Relaxed crystal structures

CdBe3S4 (R3m), relaxed in r2SCAN:
{"group": "R3m", "cell": {"a": 3.584, "c": 36.277}, "sites": [["Cd", "3a", 0, 0, 0], ["Be", "3a", 0, 0, 0.2399], ["Be", "3a", 0, 0, 0.4971], ["Be", "3a", 0, 0, 0.754], ["S", "3a", 0, 0, 0.0687], ["S", "3a", 0, 0, 0.297], ["S", "3a", 0, 0, 0.5546], ["S", "3a", 0, 0, 0.8116]]}

CdBe3Se4 (R3m), relaxed in r2SCAN:
{"group": "R3m", "cell": {"a": 3.789, "c": 38.193}, "sites": [["Cd", "3a", 0, 0, 0], ["Be", "3a", 0, 0, 0.2406], ["Be", "3a", 0, 0, 0.4972], ["Be", "3a", 0, 0, 0.7535], ["Se", "3a", 0, 0, 0.0683], ["Se", "3a", 0, 0, 0.2983], ["Se", "3a", 0, 0, 0.5553], ["Se", "3a", 0, 0, 0.8117]]}

ZnBe3Se4 (R3m), relaxed in r2SCAN:
{"group": "R3m", "cell": {"a": 3.739, "c": 36.801}, "sites": [["Zn", "3a", 0, 0, 0], ["Be", "3a", 0, 0, 0.246], ["Be", "3a", 0, 0, 0.4992], ["Be", "3a", 0, 0, 0.7522], ["Se", "3a", 0, 0, 0.066], ["Se", "3a", 0, 0, 0.3063], ["Se", "3a", 0, 0, 0.5598], ["Se", "3a", 0, 0, 0.8128]]}

ZnBe3Te4 (R3m), relaxed in r2SCAN:
{"group": "R3m", "cell": {"a": 4.082, "c": 40.108}, "sites": [["Zn", "3a", 0, 0, 0], ["Be", "3a", 0, 0, 0.2467], ["Be", "3a", 0, 0, 0.4993], ["Be", "3a", 0, 0, 0.7517], ["Te", "3a", 0, 0, 0.0654], ["Te", "3a", 0, 0, 0.3075], ["Te", "3a", 0, 0, 0.5603], ["Te", "3a", 0, 0, 0.8128]]}
